Relaxed structures: Ir2Ni4In2C

In Ir2Ni4In2C, every In atom was replaced by Al, Ga or Sn. Each began in the structure of Ir2Ni4In2C, and the atoms and the lattice relaxed within its symmetry.

Ir2Ni4In2C (P4/mmm), relaxed in PBEsol (VASP):
{"group": "P4/mmm", "cell": {"a": 3.931, "c": 7.401}, "sites": [["C", "1a", 0, 0, 0], ["In", "2h", 0.5, 0.5, 0.2602], ["Ir", "2g", 0, 0, 0.2643], ["Ni", "2e", 0, 0.5, 0.5], ["Ni", "2f", 0, 0.5, 0]]}

Ir2Ni4In2C (P4/mmm), relaxed in LDA (SIESTA):
{"group": "P4/mmm", "cell": {"a": 3.912, "c": 7.274}, "sites": [["C", "1a", 0, 0, 0], ["In", "2h", 0.5, 0.5, 0.2577], ["Ir", "2g", 0, 0, 0.2671], ["Ni", "2e", 0, 0.5, 0.5], ["Ni", "2f", 0, 0.5, 0]]}

Ir2Ni4Al2C (P4/mmm), unstable to distortion according to a learned potential, relaxed in PBEsol (VASP):
{"group": "P4/mmm", "cell": {"a": 3.728, "c": 7.508}, "sites": [["Al", "2h", 0.5, 0.5, 0.273], ["C", "1a", 0, 0, 0], ["Ir", "2g", 0, 0, 0.2612], ["Ni", "2e", 0, 0.5, 0.5], ["Ni", "2f", 0, 0.5, 0]]}

Ir2Ni4Ga2C (P4/mmm), unstable to distortion according to a learned potential, relaxed in PBEsol (VASP):
{"group": "P4/mmm", "cell": {"a": 3.748, "c": 7.495}, "sites": [["C", "1a", 0, 0, 0], ["Ga", "2h", 0.5, 0.5, 0.2725], ["Ir", "2g", 0, 0, 0.2613], ["Ni", "2e", 0, 0.5, 0.5], ["Ni", "2f", 0, 0.5, 0]]}

Ir2Ni4Sn2C (P4/mmm), relaxed in PBEsol (VASP):
{"group": "P4/mmm", "cell": {"a": 3.911, "c": 7.561}, "sites": [["C", "1a", 0, 0, 0], ["Ir", "2g", 0, 0, 0.2592], ["Ni", "2e", 0, 0.5, 0.5], ["Ni", "2f", 0, 0.5, 0], ["Sn", "2h", 0.5, 0.5, 0.2656]]}

Ir2Ni4Sn2C (P4/mmm), relaxed in LDA (SIESTA):
{"group": "P4/mmm", "cell": {"a": 3.894, "c": 7.438}, "sites": [["C", "1a", 0, 0, 0], ["Ir", "2g", 0, 0, 0.2614], ["Ni", "2e", 0, 0.5, 0.5], ["Ni", "2f", 0, 0.5, 0], ["Sn", "2h", 0.5, 0.5, 0.2636]]}

Ir2Ni4Al2C (P4/mmm), held on the lattice of Ir2Ni4In2C, relaxed in r2SCAN (VASP):
{"group": "P4/mmm", "cell": {"a": 3.958, "c": 7.412}, "sites": [["Al", "2h", 0.5, 0.5, 0.2755], ["C", "1a", 0, 0, 0], ["Ir", "2g", 0, 0, 0.2627], ["Ni", "2e", 0, 0.5, 0.5], ["Ni", "2f", 0, 0.5, 0]]}

Ir2Ni4Al2C (P4/mmm), held on the lattice of Ir2Ni4In2C, relaxed in PBEsol (VASP):
{"group": "P4/mmm", "cell": {"a": 3.931, "c": 7.401}, "sites": [["Al", "2h", 0.5, 0.5, 0.2735], ["C", "1a", 0, 0, 0], ["Ir", "2g", 0, 0, 0.2631], ["Ni", "2e", 0, 0.5, 0.5], ["Ni", "2f", 0, 0.5, 0]]}
